Relaxed structures from a DFT study of the I2 stacking fault on (0001) in a random wurtzite Ga0.917B0.083N alloy

They can include metastable forms and reference structures, such as a clean host or a free molecule. Learned potentials proposed many of the starting structures, and made any amorphous part.

The alloy (B6Ga66N72), relaxed in r2SCAN:
144
Lattice="9.3906 -5.4217 0 0 10.8433 0 1.5651 -0.9036 15.3242" pbc="T T T"
Ga 6.261 -1.809 0.333
Ga 9.384 -1.785 0.338
Ga 1.53 0.848 0.319
Ga 7.851 1.012 0.329
Ga 3.123 3.603 0.327
B 9.39 3.596 0.263
Ga 7.866 6.249 0.334
Ga 4.7 6.297 0.32
Ga 1.499 6.411 0.256
Ga 4.725 0.922 0.367
Ga 6.324 3.535 0.391
Ga 3.074 9.035 0.36
N 9.404 3.583 1.944
N 1.59 0.91 2.248
N 1.519 6.345 2.209
N 3.188 -1.771 2.293
N 6.258 -1.834 2.257
N 9.326 -1.761 2.28
N 4.92 1.016 2.333
N 7.612 1.034 2.315
N 3.112 3.593 2.253
N 4.704 6.251 2.255
N 7.813 6.26 2.265
N 6.264 3.303 2.37
Ga 9.332 1.847 2.83
Ga 7.834 4.402 2.815
Ga 1.539 9.914 2.817
Ga 9.377 -3.606 2.885
Ga 4.774 -0.836 2.943
Ga 7.741 -0.817 2.92
B 6.269 1.735 2.872
Ga 3.189 1.784 2.903
Ga 4.729 4.415 2.888
Ga 1.548 4.531 2.871
Ga 3.134 7.216 2.874
Ga 6.252 7.2 2.905
N 6.27 1.566 4.64
N 9.351 -3.571 4.818
N 1.587 -0.894 4.769
N 3.121 1.762 4.835
N 9.421 1.85 4.783
N 1.531 4.527 4.804
N 4.711 4.454 4.808
N 7.829 4.471 4.76
N 3.164 7.24 4.808
N 4.923 -0.773 4.894
N 7.601 -0.757 4.881
N 6.232 7.232 4.851
B 6.26 0.016 5.355
Ga 9.329 0.03 5.416
Ga 4.762 2.601 5.375
Ga 7.767 2.637 5.38
Ga 3.145 5.397 5.436
Ga 6.264 5.397 5.445
Ga 9.38 5.424 5.416
Ga 4.695 -2.634 5.496
Ga 7.772 -2.631 5.453
Ga 3.195 -0.048 5.492
Ga 1.569 2.71 5.46
Ga 1.609 8.161 5.475
N 6.258 0.056 7.057
N 9.376 -5.412 7.346
N 9.428 0.038 7.34
N 4.704 2.662 7.301
N 7.832 2.734 7.339
N 7.79 -2.669 7.386
N 1.599 2.68 7.403
N 3.147 5.392 7.365
N 6.224 5.436 7.391
N 1.786 8.271 7.442
N 4.469 -2.566 7.456
N 3.145 -0.249 7.465
Ga 6.184 -1.716 7.921
Ga 7.811 0.898 7.92
Ga 7.81 -4.502 8.007
B 3.128 -1.791 7.998
Ga 9.411 -1.785 8.01
Ga 1.589 0.832 8.003
Ga 4.704 0.874 7.976
Ga 3.194 3.583 8.044
Ga 6.218 3.591 8.033
Ga 9.445 3.619 7.984
Ga 1.622 6.379 7.97
Ga 4.646 6.395 8.013
N 3.119 -1.774 9.664
N 9.442 -1.789 9.946
N 6.244 -1.723 9.867
N 1.549 0.891 9.925
N 7.846 0.894 9.876
N 9.363 3.589 9.917
N 1.608 6.296 9.875
N 4.67 6.345 9.943
N 7.789 6.307 9.944
N 4.695 1.157 9.968
N 3.36 3.509 10.021
N 6.033 3.488 9.999
Ga 4.665 -2.655 10.481
Ga 7.818 -2.678 10.537
Ga 3.158 0.019 10.488
Ga 6.241 0.089 10.542
B 4.688 2.726 10.54
Ga 7.759 2.701 10.536
Ga 1.594 8.107 10.508
Ga 9.442 0.039 10.584
Ga 1.641 2.695 10.552
Ga 3.132 5.4 10.612
Ga 6.197 5.374 10.559
Ga 9.378 5.399 10.573
N 4.666 2.731 12.214
N 4.677 -2.674 12.436
N 3.119 -0.077 12.443
N 7.856 -2.667 12.479
N 6.308 0.026 12.458
N 1.565 2.702 12.473
N 7.836 2.722 12.462
N 9.399 5.348 12.506
N 6.207 5.43 12.487
N 1.574 7.882 12.482
N 9.635 0.159 12.559
N 2.898 5.572 12.578
Ga 4.689 0.92 13.031
Ga 6.252 -1.784 13.104
Ga 9.446 -1.725 13.117
Ga 1.569 0.887 13.098
Ga 7.901 0.919 13.09
Ga 9.45 3.506 13.15
Ga 6.236 3.587 13.058
Ga 3.116 3.661 13.052
Ga 7.825 6.321 13.098
B 1.564 6.391 13.054
Ga 4.625 6.363 13.1
Ga 3.065 8.946 13.144
N 1.552 6.571 14.893
N 6.219 -1.802 15.042
N 9.396 -1.74 15.049
N 1.563 0.913 15.028
N 4.677 0.872 14.991
N 7.821 0.888 14.985
N 3.137 3.646 14.992
N 6.309 3.564 15.018
N 4.705 6.333 15.026
N 7.858 6.292 15.027
N 9.6 3.457 15.114
N 2.905 8.899 15.096

The alloy (B6Ga66N72), relaxed in r2SCAN:
144
Lattice="9.3906 -5.4217 0 0 10.8433 0 -1.5651 -0.9036 15.3255" pbc="T T T"
Ga 6.245 -1.795 0.345
Ga 1.532 0.845 0.324
Ga 7.85 1.022 0.331
Ga 0.002 3.626 0.324
Ga 3.127 3.593 0.337
Ga 4.691 6.302 0.325
Ga 7.867 6.256 0.326
Ga 1.497 6.404 0.255
B 0.01 9.028 0.263
Ga 3.057 9.029 0.349
Ga 4.727 0.93 0.374
Ga 6.328 3.553 0.373
N 0.032 9.024 1.971
N 1.511 6.326 2.207
N 7.807 -4.565 2.253
N 3.154 -1.795 2.269
N 6.219 -1.797 2.283
N 1.598 0.907 2.252
N 4.927 1.037 2.34
N 7.613 1.052 2.313
N 6.275 3.354 2.332
N -0.045 3.631 2.256
N 3.123 3.567 2.272
N 4.688 6.263 2.263
Ga 7.851 4.426 2.812
Ga -0.06 7.269 2.818
Ga 6.245 -3.623 2.888
Ga 1.569 -0.909 2.877
Ga 4.686 -0.823 2.94
Ga 7.771 -0.827 2.868
Ga -0.012 1.794 2.893
Ga 3.199 1.753 2.937
B 6.281 1.82 2.869
Ga 4.728 4.426 2.888
Ga 1.555 4.511 2.866
Ga 3.106 7.209 2.89
N 6.287 1.824 4.55
N 6.222 -3.577 4.823
N 7.79 -0.889 4.8
N -0.011 1.772 4.832
N 1.58 4.463 4.797
N 4.691 4.473 4.815
N 7.889 4.524 4.76
N 3.096 7.227 4.84
N 0.035 7.262 4.762
N 1.774 -0.784 4.871
N 4.467 -0.764 4.898
N 3.142 1.541 4.89
B 3.128 0.007 5.423
Ga 6.198 0.051 5.368
Ga 1.601 2.626 5.427
Ga 4.706 2.629 5.394
Ga 7.846 2.719 5.407
Ga 0.011 5.415 5.414
Ga 6.275 5.419 5.413
Ga 7.825 -2.702 5.457
Ga 4.638 -2.64 5.453
Ga 0.077 -0.043 5.496
Ga 3.128 5.401 5.461
Ga 1.558 8.211 5.486
N 3.12 0.014 7.096
N 6.298 0.051 7.304
N 1.567 2.666 7.337
N 4.735 2.721 7.346
N 0.017 5.396 7.349
N 6.261 5.426 7.345
N 4.661 -2.68 7.387
N 7.861 -2.737 7.402
N 8.039 2.839 7.404
N 3.096 5.433 7.403
N 1.335 8.267 7.448
N 0.019 -0.249 7.466
Ga 3.051 -1.744 7.938
Ga 4.682 0.884 7.923
Ga 7.856 -4.586 8.004
Ga 6.278 -1.778 7.994
Ga 1.574 0.867 7.991
Ga 7.881 0.958 7.955
Ga 3.103 3.584 8.033
Ga 6.333 3.617 7.99
Ga 4.69 6.333 8.006
Ga 1.514 6.389 8.014
B 0 9.047 7.979
Ga 0.057 3.593 8.055
N -0.016 9.062 9.653
N 7.809 -4.53 9.926
N 6.309 -1.788 9.935
N 3.111 -1.734 9.879
N 4.715 0.888 9.878
N 7.866 0.871 9.864
N 6.237 3.588 9.921
N 1.537 6.34 9.944
N 4.661 6.303 9.944
N 1.565 1.152 9.975
N 0.226 3.51 10.027
N 2.908 3.484 9.999
Ga 4.69 -2.682 10.539
Ga 0.026 0.013 10.485
Ga 3.111 0.083 10.545
B 1.559 2.723 10.543
Ga 4.633 2.697 10.538
Ga 7.855 2.68 10.504
Ga 1.528 8.183 10.484
Ga 7.897 -2.725 10.552
Ga 6.312 0.036 10.584
Ga -0.002 5.399 10.612
Ga 3.068 5.371 10.557
Ga 6.248 5.398 10.576
N 1.537 2.73 12.213
N -0.011 -0.08 12.438
N 1.544 8.168 12.437
N 4.725 -2.666 12.482
N 7.823 -2.719 12.475
N 3.178 0.025 12.46
N 7.835 2.457 12.478
N 4.706 2.723 12.464
N 6.266 5.349 12.509
N 3.078 5.431 12.486
N 6.505 0.158 12.56
N -0.235 5.57 12.577
Ga 1.558 0.918 13.032
B 7.825 0.968 13.049
Ga 7.831 -4.538 13.093
Ga 3.119 -1.784 13.107
Ga 6.314 -1.726 13.125
Ga 4.77 0.919 13.091
Ga 6.323 3.506 13.148
Ga 3.103 3.588 13.059
Ga -0.012 3.659 13.051
Ga 4.693 6.324 13.105
Ga 1.493 6.36 13.097
Ga -0.068 8.946 13.142
N 7.815 1.153 14.902
N 7.828 -4.516 15.019
N 3.077 -1.796 15.046
N 1.546 0.87 14.991
N 4.69 0.896 14.984
N 0.014 3.641 14.99
N 3.172 3.57 15.017
N 1.57 6.33 15.019
N 4.721 6.302 15.037
N 6.263 -1.739 15.061
N 6.478 3.464 15.113
N -0.229 8.903 15.09

The alloy (B6Ga66N72), relaxed in r2SCAN:
144
Lattice="9.3906 -5.4217 0 0 10.8433 0 0 1.8072 15.326" pbc="T T T"
Ga 6.254 -1.802 0.337
Ga 1.545 0.857 0.337
Ga 7.834 1.025 0.348
Ga 0.002 3.636 0.325
Ga 3.124 3.612 0.325
B 9.385 3.603 0.262
Ga 4.698 6.29 0.33
Ga 7.875 6.255 0.328
Ga 1.49 6.407 0.256
Ga 3.06 9.029 0.341
Ga 4.719 0.933 0.369
Ga 6.322 3.558 0.37
N 0.006 9.014 1.944
N 3.112 3.616 2.247
N 1.497 6.334 2.209
N 6.241 -1.82 2.266
N 9.34 -1.771 2.256
N 1.636 0.923 2.279
N 4.907 1.039 2.336
N 6.261 3.356 2.333
N 4.707 6.232 2.274
N 7.836 6.277 2.257
N 3.157 9.046 2.261
N 7.566 1.062 2.354
Ga 9.306 1.844 2.816
Ga 7.848 4.43 2.823
Ga 1.535 9.915 2.815
Ga 4.714 -0.846 2.91
Ga 7.761 -0.821 2.885
Ga 0.015 1.817 2.889
Ga 3.23 1.835 2.946
B 6.204 1.843 2.873
Ga 4.728 4.397 2.929
Ga 1.542 4.523 2.885
Ga 3.122 7.197 2.858
Ga 6.261 7.2 2.885
N 6.058 1.928 4.649
N 7.785 -0.859 4.818
N 0.046 1.832 4.819
N 9.359 1.824 4.755
N 1.559 4.487 4.827
N 7.874 4.527 4.781
N 3.142 7.164 4.789
N 6.248 7.189 4.818
N 1.577 9.943 4.768
N 4.656 -0.894 4.851
N 3.359 1.938 4.896
N 4.714 4.251 4.88
Ga 7.821 -2.696 5.432
Ga 6.205 0.107 5.399
B 4.7 2.714 5.363
Ga 7.735 2.698 5.356
Ga 3.171 5.333 5.426
Ga 0 5.432 5.445
Ga 6.253 5.353 5.441
Ga 1.568 8.107 5.415
Ga 3.111 0.07 5.484
Ga 1.647 2.68 5.509
Ga 4.681 8.119 5.456
Ga 0.046 10.867 5.477
N 4.725 2.708 7.058
N 6.227 0.036 7.35
N 7.856 2.723 7.299
N 3.138 5.369 7.336
N 1.578 8.093 7.349
N 7.82 -2.704 7.359
N 2.897 0.131 7.448
N 0.037 5.389 7.392
N 6.289 5.437 7.381
N 4.653 8.144 7.4
N 0.225 10.973 7.444
N 1.596 2.461 7.477
Ga 4.623 0.961 7.922
Ga 6.258 3.586 7.92
Ga 0.046 9.074 7.949
Ga 6.247 -1.79 7.995
B 1.568 0.91 8
Ga 7.841 0.913 7.997
Ga 0.035 3.545 8.004
Ga 3.163 3.566 7.978
Ga 4.661 6.299 8.046
Ga 7.896 6.332 8.005
Ga 3.071 9.096 8.013
Ga 1.623 6.292 8.054
N 1.558 0.93 9.665
N 6.225 -1.825 9.937
N 9.379 -1.82 9.926
N 7.875 0.916 9.938
N 4.68 0.975 9.869
N 6.284 3.596 9.877
N 7.805 6.301 9.932
N 0.037 8.999 9.861
N 3.1 9.052 9.943
N 3.139 3.861 9.969
N 1.793 6.218 10.026
N 4.472 6.198 10.006
Ga 3.1 0.05 10.487
Ga 6.255 0.028 10.541
Ga 1.598 2.726 10.484
Ga 4.681 2.79 10.543
B 3.127 5.435 10.543
Ga 6.199 5.406 10.535
Ga 0.033 10.809 10.505
Ga 7.814 -2.73 10.575
Ga 7.878 2.742 10.583
Ga 0.073 5.404 10.555
Ga 1.562 8.109 10.61
Ga 4.634 8.086 10.556
N 3.102 5.44 12.211
N 3.111 0.035 12.442
N 1.556 2.632 12.439
N 7.834 -2.78 12.509
N 6.292 0.044 12.485
N 9.387 -0.009 12.477
N 4.745 2.735 12.459
N 6.272 5.431 12.461
N 4.644 8.144 12.484
N 0.011 10.589 12.48
N 8.069 2.869 12.559
N 1.33 8.283 12.576
Ga 3.125 3.631 13.03
B 9.387 3.679 13.048
Ga 1.552 6.372 13.047
Ga 6.259 -1.811 13.106
Ga 1.497 0.817 13.145
Ga 4.686 0.927 13.108
Ga 7.881 0.989 13.127
Ga 0.009 3.596 13.098
Ga 6.336 3.63 13.092
Ga 7.886 6.219 13.143
Ga 4.67 6.3 13.05
Ga 3.059 9.069 13.101
N 9.37 3.864 14.905
N 6.29 -1.837 15.038
N 4.647 0.915 15.047
N 0.01 3.622 15.028
N 3.113 3.593 14.989
N 6.25 3.609 14.986
N 4.739 6.281 15.004
N 1.574 6.36 14.982
N 3.138 9.035 15.026
N 7.828 0.98 15.063
N 8.036 6.177 15.106
N 1.334 11.62 15.097

The alloy (B6Ga66N72), relaxed in r2SCAN:
144
Lattice="9.3906 -5.4217 0 0 10.8433 0 -1.5651 0.9036 15.3236" pbc="T T T"
Ga 6.252 -1.805 0.343
Ga 1.539 0.851 0.321
Ga 4.718 0.929 0.341
Ga 7.841 1.019 0.343
Ga 0.004 3.631 0.323
Ga 3.121 3.599 0.332
Ga 4.698 6.303 0.319
Ga 7.87 6.251 0.33
Ga 1.491 6.412 0.263
B -0.007 9.017 0.261
Ga 6.317 3.545 0.382
Ga 3.066 9.037 0.35
N 0.002 9.006 1.936
N 1.501 6.347 2.222
N 3.17 -1.77 2.276
N 6.238 -1.822 2.278
N 1.621 0.911 2.254
N 4.906 1.029 2.29
N 7.579 1.041 2.342
N -0.037 3.64 2.252
N 3.111 3.581 2.264
N 4.705 6.267 2.254
N 7.825 6.265 2.261
N 6.242 3.326 2.355
Ga 7.831 4.405 2.812
Ga -0.088 7.278 2.842
Ga 1.522 9.913 2.811
Ga 4.735 -0.805 2.926
Ga 7.776 -0.842 2.877
Ga 0.012 1.803 2.881
Ga 3.223 1.775 2.945
B 6.194 1.766 2.864
Ga 4.711 4.438 2.889
Ga 1.554 4.529 2.878
Ga 3.127 7.224 2.867
Ga 6.267 7.201 2.912
N 6.045 1.675 4.64
N 7.828 -0.895 4.802
N 0.046 1.807 4.809
N 1.595 4.509 4.812
N 4.684 4.506 4.809
N 7.813 4.476 4.75
N -0.037 7.277 4.796
N 3.153 7.265 4.801
N 1.545 9.936 4.757
N 6.278 -3.606 4.86
N 4.699 -0.649 4.875
N 3.329 1.653 4.906
Ga 6.23 3.509 5.339
Ga 6.238 -1.751 5.446
Ga 3.157 -1.74 5.408
B 4.689 0.891 5.365
Ga 7.736 0.932 5.371
Ga 0.002 3.629 5.443
Ga 1.557 6.353 5.427
Ga 1.592 0.876 5.488
Ga 3.156 3.545 5.451
Ga 4.693 6.307 5.466
Ga 7.876 6.282 5.464
Ga -0.003 9.089 5.488
N 4.706 0.903 7.041
N 3.141 -1.793 7.343
N 7.858 0.943 7.333
N 6.279 3.59 7.283
N 6.276 -1.837 7.373
N -0.011 3.634 7.373
N 3.098 3.569 7.378
N 8.05 6.191 7.433
N 4.702 6.279 7.413
N 1.557 6.386 7.363
N 0.017 9.318 7.443
N 1.354 0.816 7.466
Ga 3.113 0.039 7.907
Ga 6.256 0.026 7.919
Ga 4.72 2.667 7.906
Ga 7.854 -2.777 7.99
B 0.007 0.019 7.99
Ga 7.876 2.774 7.956
Ga 0.027 5.434 8.042
Ga 3.078 5.388 8.047
Ga 6.335 5.383 7.98
Ga 4.689 8.116 8.008
Ga 1.542 8.219 8.003
Ga 1.513 2.703 8.062
N 0.005 0.038 9.654
N 7.808 -2.725 9.916
N 6.299 0.021 9.883
N 3.153 0.068 9.854
N 4.741 2.689 9.864
N 7.879 2.684 9.863
N 6.249 5.382 9.915
N 4.659 8.103 9.945
N 1.549 8.151 9.935
N 1.552 2.97 10.021
N 0.214 5.325 10.025
N 2.901 5.29 10.011
Ga 4.708 -0.884 10.538
Ga 7.887 -0.915 10.535
Ga 1.554 -0.845 10.47
Ga 0.018 1.825 10.505
Ga 3.125 1.892 10.524
Ga 4.636 4.5 10.529
Ga 7.87 4.489 10.509
Ga 6.328 1.835 10.574
B 1.549 4.532 10.559
Ga 0.008 7.212 10.61
Ga 3.068 7.175 10.566
Ga 6.249 7.195 10.565
N 1.53 4.548 12.222
N 1.549 -0.865 12.426
N -0.016 1.727 12.448
N 3.182 1.832 12.445
N 4.734 -0.86 12.478
N 7.817 -0.909 12.463
N 7.837 4.265 12.481
N 4.704 4.529 12.456
N 3.077 7.241 12.492
N 6.268 7.153 12.5
N 6.509 1.962 12.552
N -0.232 7.383 12.576
Ga 1.559 2.729 13.018
B 7.826 2.775 13.048
Ga -0.019 5.473 13.048
Ga 7.826 -2.727 13.092
Ga 3.126 0.022 13.094
Ga 6.315 0.085 13.127
Ga 4.775 2.725 13.081
Ga 6.319 5.312 13.144
Ga 3.104 5.396 13.058
Ga 4.698 8.129 13.099
Ga 1.494 8.173 13.1
Ga -0.065 10.753 13.144
N 7.806 2.957 14.898
N 7.828 -2.706 15.02
N 3.085 0.006 15.032
N 1.545 2.685 14.974
N 4.691 2.702 14.975
N 3.171 5.377 15.017
N 0.01 5.458 14.988
N 1.569 8.14 15.025
N 4.729 8.104 15.029
N 6.264 0.07 15.062
N 6.466 5.267 15.107
N -0.23 10.709 15.093

The alloy (B6Ga66N72), relaxed in r2SCAN:
144
Lattice="9.3906 -5.4217 0 0 10.8433 0 0 -1.8072 15.3239" pbc="T T T"
Ga 3.066 -1.808 0.344
Ga 6.25 -1.802 0.336
Ga 1.543 0.85 0.327
Ga 4.72 0.925 0.341
Ga 7.84 1.016 0.34
Ga 0.009 3.632 0.322
Ga 3.123 3.602 0.338
B 9.382 3.596 0.262
Ga 7.872 6.244 0.336
Ga 4.695 6.3 0.319
Ga 1.495 6.409 0.257
Ga 6.321 3.545 0.386
N 0.001 9.003 1.938
N 1.509 6.346 2.211
N 7.826 -4.591 2.271
N 3.168 -1.77 2.269
N 6.23 -1.813 2.27
N 9.363 -1.778 2.254
N 1.627 0.91 2.261
N 4.909 1.022 2.291
N 7.576 1.033 2.338
N 3.113 3.592 2.272
N 4.697 6.265 2.252
N 6.248 3.324 2.361
Ga 1.523 -0.936 2.811
Ga 9.306 1.841 2.819
Ga 7.838 4.391 2.842
Ga 6.26 -3.636 2.882
Ga 4.721 -0.811 2.942
Ga 7.776 -0.849 2.875
Ga 0.014 1.805 2.876
Ga 3.237 1.786 2.933
B 6.194 1.763 2.863
Ga 4.722 4.438 2.896
Ga 1.557 4.542 2.897
Ga 3.124 7.231 2.87
N 6.041 1.669 4.644
N 6.263 -3.588 4.81
N 1.536 -0.911 4.757
N 7.827 -0.915 4.801
N 0.048 1.805 4.803
N 9.353 1.811 4.754
N 7.837 4.446 4.803
N 1.601 4.541 4.843
N 4.711 4.513 4.815
N 3.151 7.283 4.803
N 4.663 -0.655 4.906
N 3.354 1.682 4.884
Ga 7.726 0.919 5.34
Ga 7.841 -4.544 5.416
Ga 6.224 -1.753 5.436
Ga 1.637 0.896 5.42
B 4.681 0.894 5.369
Ga 6.233 3.494 5.386
Ga 4.702 6.325 5.439
Ga 3.107 -1.747 5.485
Ga 0.014 3.622 5.451
Ga 3.172 3.57 5.454
Ga 1.564 6.398 5.466
Ga 0.035 9.001 5.493
N 4.696 0.898 7.059
N 7.824 0.913 7.283
N 7.853 -4.557 7.356
N 6.223 -1.825 7.362
N 1.57 0.925 7.351
N 0.034 3.639 7.391
N 6.282 3.56 7.355
N 3.122 3.664 7.376
N 4.694 6.327 7.368
N 1.57 6.614 7.432
N 0.225 8.913 7.448
N 2.913 -1.882 7.466
Ga 6.246 0.02 7.904
Ga 0.031 5.497 7.947
Ga 4.619 -2.705 7.999
Ga 7.83 -2.712 7.998
Ga 0.048 -0.054 7.991
Ga 3.137 0.027 7.968
Ga 4.663 2.657 7.965
Ga 7.899 2.693 7.99
Ga 6.259 5.391 7.984
Ga 3.086 5.498 8.005
B 1.564 8.161 7.993
Ga 1.603 2.712 8.062
N 1.566 8.17 9.654
N 9.383 -5.427 9.915
N 4.686 -2.66 9.925
N 7.869 -2.702 9.941
N 6.283 0.013 9.862
N 7.811 2.687 9.92
N 0.038 5.403 9.859
N 3.099 5.435 9.937
N 6.227 5.387 9.929
N 3.143 0.271 9.957
N 1.783 2.61 10.03
N 4.473 2.572 9.957
Ga 1.604 -0.877 10.477
Ga 4.686 -0.817 10.526
B 3.127 1.821 10.528
Ga 6.197 1.809 10.535
Ga 4.631 4.456 10.541
Ga 0.037 7.206 10.509
Ga 3.093 7.272 10.501
Ga 6.263 -3.607 10.556
Ga 7.875 -0.864 10.568
Ga 0.072 1.793 10.56
Ga 1.558 4.499 10.607
Ga 7.821 4.496 10.567
N 3.108 1.831 12.204
N 1.559 -0.981 12.431
N 4.747 -0.877 12.447
N 3.105 7.26 12.446
N 6.298 -3.58 12.492
N 8.069 -0.747 12.549
N 0.001 1.797 12.481
N 6.27 1.823 12.459
N 7.838 4.445 12.502
N 4.644 4.524 12.475
N 0.01 6.977 12.481
N 1.329 4.668 12.573
Ga 3.128 0.02 13.02
B 9.388 0.063 13.046
Ga 1.557 2.758 13.045
Ga 4.688 -2.69 13.091
Ga 7.882 -2.628 13.125
Ga 0.01 -0.021 13.096
Ga 6.339 0.018 13.082
Ga 7.886 2.603 13.145
Ga 4.669 2.684 13.058
Ga 6.263 5.41 13.104
Ga 3.058 5.452 13.096
Ga 1.496 8.046 13.146
N 9.371 0.245 14.899
N 4.649 -2.704 15.028
N 0.004 0.001 15.027
N 3.111 -0.024 14.978
N 6.256 -0.008 14.976
N 1.581 2.745 14.984
N 4.738 2.663 15.017
N 3.136 5.427 15.02
N 6.295 5.389 15.036
N 7.832 -2.643 15.061
N 8.032 2.554 15.108
N 1.333 8 15.094

The alloy (B6Ga66N72), relaxed in r2SCAN:
144
Lattice="9.3906 -5.4217 0 0 10.8433 0 1.5651 0.9036 15.4324" pbc="T T T"
Ga 4.712 0.925 0.196
Ga 7.874 1.016 0.203
Ga 6.329 3.578 0.239
B 9.395 3.593 0.212
Ga 1.505 6.418 0.227
Ga 6.263 -1.803 0.266
Ga 9.404 -1.792 0.278
Ga 1.539 0.851 0.267
Ga 3.125 3.614 0.264
Ga 4.699 6.312 0.274
Ga 7.881 6.256 0.291
Ga 3.067 9.034 0.288
N 9.403 3.593 1.91
N 6.257 -1.814 2.204
N 9.365 -1.782 2.218
N 1.641 0.917 2.207
N 4.948 1.049 2.161
N 7.579 1.052 2.214
N 6.26 3.321 2.224
N 3.129 3.606 2.2
N 4.708 6.274 2.217
N 7.84 6.263 2.232
N 1.52 6.354 2.193
N 3.185 9.085 2.219
B 6.257 1.798 2.402
Ga 4.758 -0.804 2.837
Ga 7.782 -0.838 2.834
Ga 3.248 1.805 2.842
Ga 9.309 1.851 2.791
Ga 7.838 4.399 2.787
Ga 1.541 9.919 2.783
Ga 9.425 -3.626 2.881
Ga 4.728 4.44 2.853
Ga 1.566 4.534 2.851
Ga 3.136 7.249 2.866
Ga 6.274 7.214 2.861
N 9.327 1.786 4.739
N 7.779 4.445 4.737
N 1.539 9.924 4.73
N 9.477 -3.659 4.831
N 7.844 -0.906 4.759
N 4.709 -0.606 4.8
N 3.39 1.671 4.803
N 1.614 4.494 4.785
N 4.707 4.531 4.775
N 3.149 7.326 4.817
N 6.27 7.275 4.794
N 5.996 1.651 4.929
B 4.737 0.93 5.053
Ga 9.408 -1.816 5.431
Ga 6.244 -1.725 5.426
Ga 7.704 0.897 5.409
Ga 6.194 3.498 5.424
Ga 3.193 3.557 5.438
Ga 9.373 3.595 5.414
Ga 1.566 6.34 5.421
Ga 4.701 6.346 5.44
Ga 7.832 6.284 5.429
Ga 1.709 0.853 5.477
Ga 3.165 9.19 5.467
N 9.388 3.601 7.339
N 6.247 -1.789 7.352
N 9.403 -1.839 7.368
N 1.781 0.777 7.446
N 7.778 0.881 7.359
N 3.122 3.618 7.361
N 6.219 3.566 7.377
N 1.593 6.347 7.37
N 7.828 6.277 7.386
N 4.685 6.372 7.375
N 3.138 9.318 7.436
N 4.424 0.803 7.59
Ga 7.804 -2.724 8
B 3.161 0.049 8.021
Ga 6.123 0.037 7.987
Ga 9.382 0.004 8.002
Ga 1.594 2.646 8.002
Ga 7.822 2.692 8.003
Ga 9.46 5.405 8.004
Ga 1.616 8.197 7.969
Ga 4.651 8.212 8.011
Ga 4.635 2.647 8.055
Ga 3.162 5.41 8.057
Ga 6.207 5.375 8.052
N 3.092 0.018 9.728
N 7.781 -2.744 9.949
N 1.544 2.695 9.934
N 7.854 2.703 9.95
N 9.359 5.391 9.941
N 1.604 8.098 9.884
N 6.249 0.044 9.95
N 9.434 -0.001 9.955
N 3.34 5.315 10.045
N 6.025 5.293 10.03
N 4.663 8.147 9.951
N 4.673 2.977 10.051
Ga 4.648 -0.857 10.523
Ga 3.144 1.815 10.53
Ga 1.585 9.906 10.536
Ga 9.373 -3.641 10.587
Ga 7.819 -0.894 10.573
Ga 9.448 1.825 10.598
Ga 6.229 1.882 10.564
Ga 1.634 4.493 10.578
B 4.674 4.522 10.575
Ga 7.753 4.516 10.572
Ga 3.13 7.201 10.62
Ga 6.189 7.178 10.581
N 4.657 4.553 12.259
N 9.399 -3.687 12.533
N 4.666 -0.877 12.484
N 7.866 -0.872 12.523
N 3.108 1.723 12.489
N 6.303 1.83 12.494
N 1.569 4.503 12.508
N 7.834 4.543 12.503
N 6.205 7.248 12.518
N 1.57 9.677 12.515
N 9.646 1.956 12.584
N 2.895 7.379 12.599
Ga 4.677 2.734 13.046
B 1.571 8.186 13.021
Ga 7.828 -2.723 13.144
Ga 6.251 0.01 13.116
Ga 1.567 2.69 13.14
Ga 7.905 2.728 13.088
Ga 6.225 5.407 13.085
Ga 3.11 5.475 13.092
Ga 4.619 8.165 13.143
Ga 3.058 -0.095 13.187
Ga 9.451 0.069 13.151
Ga 9.458 5.318 13.177
N 4.665 2.697 15.013
N 7.834 2.71 14.989
N 6.298 5.394 15.049
N 3.139 5.468 15.04
N 1.566 8.393 14.989
N 7.866 -2.745 15.084
N 6.219 -0.005 15.064
N 9.408 0.063 15.093
N 1.571 2.718 15.076
N 4.704 8.138 15.074
N 2.904 10.711 15.148
N 9.614 5.28 15.15
